Relaxed structures from a DFT study of a C dangling bond (backed by three Si) near the interface of SiO2 on the polar faces of 4H-SiC

They can include metastable forms and reference structures, such as a clean host or a free molecule. Learned potentials proposed many of the starting structures, and made any amorphous part.

A reaction's end (C91H8O63Si120), relaxed in HSE06:
282
Lattice="11.0972 0 0 -0.4268 11.089 0 -0.8096 0.6209 25.9901" pbc="T T T"
H 9.296 8.733 0.285
C 4.056 4.628 0.517
C 3.175 7.62 0.645
C 8.24 8.947 0.623
C 7.989 1.043 0.737
C 4.946 1.625 0.654
C 0.966 5.314 0.74
C 6.148 6.839 0.699
C 10.868 0.119 0.801
C 1.896 2.389 0.777
C 10.025 3.049 0.808
C 7.044 3.882 0.791
C 9.193 6.059 0.818
C 0.196 8.31 0.843
C 5.348 9.803 0.792
C 2.334 10.555 0.778
Si 3.637 2.894 1.246
Si 2.75 5.853 1.185
Si 5.733 5.111 1.3
Si 4.88 8.075 1.341
Si 1.868 8.801 1.339
Si 7.075 10.341 1.272
Si 1.495 0.671 1.4
Si 6.608 2.168 1.359
Si 0.615 3.592 1.402
Si 8.751 4.316 1.411
Si -0.208 6.644 1.426
Si 7.835 7.258 1.362
Si 4.053 11.03 1.37
Si 9.651 1.372 1.525
Si 10.233 9.544 1.521
C 2.758 5.84 3.136
C 6.607 2.146 3.244
C 3.633 2.894 3.172
C 5.736 5.106 3.201
C 7.885 7.316 3.237
C 4.893 8.067 3.224
C 7.063 10.304 3.186
C 4.053 11.03 3.249
C 1.485 0.666 3.279
C 0.63 3.607 3.278
C 8.745 4.353 3.28
C -0.217 6.561 3.3
C 1.933 8.806 3.254
C 10.004 9.537 3.332
C 9.614 1.391 3.354
Si 2.352 4.125 3.831
Si 4.455 6.337 3.829
Si 6.603 8.566 3.84
Si 6.186 0.423 3.862
Si 3.204 1.176 3.867
Si 0.226 1.896 3.937
Si 8.308 2.634 3.904
Si 5.32 3.382 3.85
Si 10.457 4.845 3.903
Si 7.445 5.588 3.863
Si 1.502 7.074 3.857
Si 9.597 7.789 3.901
Si 3.622 9.3 3.877
Si 0.659 10.024 3.917
Si 8.733 10.763 3.93
C 5.323 3.378 5.749
C 2.354 4.122 5.741
C 4.463 6.341 5.733
C 6.602 8.565 5.738
C 6.183 0.413 5.755
C 3.198 1.17 5.768
C 0.212 1.894 5.808
C 8.306 2.631 5.781
C 10.452 4.845 5.782
C 7.45 5.595 5.752
C 1.503 7.071 5.755
C 9.592 7.804 5.78
C 3.623 9.302 5.771
C 0.636 10.029 5.799
C 8.729 10.758 5.8
Si 1.495 0.669 6.416
Si 9.588 1.397 6.399
Si 6.595 2.135 6.382
Si 3.623 2.891 6.393
Si 0.65 3.628 6.389
Si 8.737 4.36 6.38
Si 5.737 5.109 6.365
Si 2.772 5.842 6.387
Si -0.206 6.575 6.377
Si 7.873 7.326 6.369
Si 4.896 8.065 6.376
Si 1.923 8.792 6.399
Si 10.019 9.529 6.408
Si 7.023 10.276 6.407
Si 4.05 11.023 6.396
C 5.734 5.112 8.247
C 7.868 7.333 8.242
C 1.489 0.671 8.301
C 9.585 1.392 8.266
C 6.588 2.125 8.263
C 3.622 2.885 8.29
C 0.654 3.628 8.265
C 8.738 4.358 8.256
C 2.768 5.841 8.284
C -0.204 6.582 8.252
C 4.896 8.063 8.27
C 1.917 8.796 8.287
C 10.019 9.535 8.289
C 7.02 10.279 8.294
C 4.044 11.021 8.291
Si 6.998 3.857 8.839
Si 9.17 6.116 8.829
Si 7.881 0.918 8.921
Si 4.89 1.652 8.945
Si 1.919 2.403 8.931
Si 10.048 3.107 8.855
Si 4.041 4.608 8.921
Si 1.061 5.347 8.915
Si 6.171 6.831 8.893
Si 3.198 7.565 8.921
Si 0.206 8.3 8.906
Si 8.303 9.046 8.909
Si 5.315 9.783 8.928
Si 2.341 10.523 8.921
Si -0.656 11.267 8.914
C 10.058 3.094 10.713
C 6.987 3.848 10.687
C 9.167 6.122 10.675
C 7.882 0.923 10.828
C 1.913 2.411 10.833
C 4.043 4.609 10.826
C 1.057 5.343 10.822
C 6.171 6.83 10.788
C 3.199 7.567 10.824
C 0.199 8.295 10.793
C 8.3 9.045 10.8
C 5.313 9.784 10.829
C 2.333 10.525 10.806
C -0.664 11.275 10.802
C 4.885 1.651 10.871
Si 8.737 4.355 11.093
Si 1.477 0.676 11.409
Si 5.776 5.093 11.391
Si -0.253 6.561 11.399
Si 7.887 7.299 11.39
Si 1.902 8.799 11.419
Si 10.018 9.542 11.397
Si 7.024 10.28 11.442
Si 9.591 1.426 11.456
Si 6.61 2.165 11.454
Si 3.606 2.902 11.504
Si 0.608 3.623 11.458
Si 2.769 5.843 11.455
Si 4.906 8.06 11.467
Si 4.026 10.998 11.483
C 8.741 4.338 12.816
C 1.478 0.678 13.264
C 5.82 5.082 13.27
C -0.283 6.531 13.298
C 7.903 7.268 13.284
C 1.88 8.796 13.291
C 10.018 9.557 13.264
C 7.022 10.28 13.329
C 9.584 1.452 13.428
C 6.623 2.179 13.384
C 0.565 3.626 13.407
C 2.786 5.859 13.358
C 4.921 8.055 13.406
C 4.021 10.98 13.404
C 3.584 2.922 13.464
Si 10.196 4.792 13.844
Si 7.641 5.436 13.792
Si 9.598 7.814 13.847
Si 8.358 2.881 13.874
Si 4.556 6.298 13.921
Si 1.423 7.072 13.893
Si 0.619 10.046 13.88
Si 8.731 10.774 13.929
Si 6.171 0.43 13.966
Si 3.161 1.147 13.963
Si 0.225 1.874 13.988
Si 5.35 3.416 13.962
Si 2.246 4.197 14.04
Si 6.666 8.526 13.96
Si 3.555 9.215 14.033
C 8.723 4.406 15.132
H 1.262 7.145 15.339
O 4.787 6.163 15.549
O 9.54 7.944 15.477
O 0.664 10.214 15.523
O 6.061 0.443 15.581
O 2.946 1.026 15.591
O 0.422 1.66 15.646
O 5.51 3.633 15.591
O 6.992 8.562 15.59
O 3.318 8.94 15.649
O 8.736 10.512 15.559
O 1.982 4.486 15.654
Si 8.487 9.003 16.125
Si 1.518 0.544 16.21
H 8.707 4.447 16.217
Si 5.174 4.916 16.518
Si 6.2 0.763 17.142
H 10.387 1.782 17.076
Si 2.386 5.137 17.09
O 2.431 6.75 17.085
Si 3.056 8.249 17.107
O 7.435 1.782 17.324
O 3.865 4.571 17.398
O 4.867 1.493 17.717
O 6.252 5.283 17.656
O 8.739 8.948 17.693
O 4.508 8.198 17.797
O 1.195 11.494 17.811
O 10.005 1.567 17.935
O 6.031 10.424 17.873
O 2.048 9.096 18.049
O 1.488 4.596 18.321
Si 8.595 2.17 18.377
O 8.693 3.791 18.506
Si 5.549 9.081 18.642
O 8.923 6.486 18.715
Si 8.366 7.993 18.937
Si 1.441 10.317 18.922
O 6.756 8.085 19.039
Si 4.525 2.234 19.121
Si 5.852 5.048 19.249
O 2.964 2.615 19.269
O 5.452 3.497 19.416
Si 8.669 5.079 19.489
Si 1.86 3.721 19.648
O 0.037 10.016 19.65
H 4.805 5.949 19.717
O 8.171 1.471 19.773
O 4.832 9.557 19.995
O 7.194 5.234 20.134
O 2.475 10.667 20.136
O 4.939 1.163 20.245
O 0.505 3.017 20.185
O 9.018 8.598 20.268
Si 4.018 10.777 20.642
O 9.756 4.85 20.653
Si 10.069 9.688 20.819
O 2.411 4.667 20.871
Si 8.659 1.169 21.274
Si -0.534 3.601 21.296
O 9.224 10.977 21.312
O 9.527 2.458 21.746
O 1.017 6.698 21.758
O -0.262 9.015 22.075
O 7.319 0.942 22.181
Si 1.631 5.255 22.173
O 4.45 10.724 22.2
O 0.399 4.217 22.487
Si 0.173 7.637 22.775
Si 5.571 11.568 23.017
O 9.95 6.793 23.229
O 2.512 5.512 23.506
O 5.218 1.621 23.816
O 1.147 7.901 24.037
O 8.853 4.444 24.124
O 4.046 3.693 24.236
O 6.626 8.231 24.224
O 6.072 10.653 24.241
O 5.059 5.965 24.317
O 3.91 8.157 24.287
O 8.627 10.407 24.346
O 2.619 1.553 24.385
O 9.769 2.007 24.367
O 2.378 10.1 24.358
O -0.013 11.223 24.35
Si 9.579 5.88 24.5
Si 3.647 5.173 24.614
Si 7.218 9.674 24.73
Si 4.059 2.2 24.758
Si 5.291 7.487 24.818
Si 2.416 8.546 24.786
Si 1.485 11.296 24.926
Si 9.627 11.592 24.92
Si 8.816 3.115 25.073
O -0.114 5.678 25.321
O 7.456 2.141 25.358
O 8.491 6.719 25.369
H 1.004 3.01 25.673
H 6.267 4.494 25.687
H 4.486 10.435 25.69
